Relaxed structures from a DFT study of gaseous SiMe2; name: dimethylsilicon

They can include metastable forms and fragments. An ion may have rearranged or come apart. Learned potentials proposed many of the starting structures.

The neutral form of SiMe2 (2 C, 6 H and 1 Si atoms, singlet), relaxed in ωB97X-D3(BJ):
9
pbc="F F F"
Si 0.51 -0.727 -0.934
C 0.164 1.136 -0.85
H 0.967 1.561 -0.228
H -0.779 1.382 -0.351
H 0.207 1.633 -1.821
C -0.133 -1.182 0.791
H 0.127 -0.446 1.558
H 0.168 -2.178 1.121
H -1.231 -1.18 0.714

The cation of SiMe2 (2 C, 6 H and 1 Si atoms, charge +1, doublet), relaxed in ωB97X-D3(BJ):
9
pbc="F F F"
Si -0.357 0.305 -0.833
C 1.429 -0.086 -0.69
H 1.511 -1.174 -0.559
H 2.012 0.217 -1.56
H 1.816 0.395 0.218
C -1.459 0.11 0.621
H -1.173 0.887 1.345
H -1.261 -0.868 1.076
H -2.518 0.213 0.382

The anion of SiMe2 (2 C, 6 H and 1 Si atoms, charge -1, doublet), relaxed in ωB97X-D3(BJ):
9
pbc="F F F"
Si 0.536 -0.768 -0.988
C 0.138 1.148 -0.866
H 0.688 1.617 -0.037
H -0.933 1.322 -0.685
H 0.41 1.677 -1.787
C -0.11 -1.188 0.814
H 0.45 -0.629 1.579
H -0.007 -2.256 1.041
H -1.171 -0.923 0.93
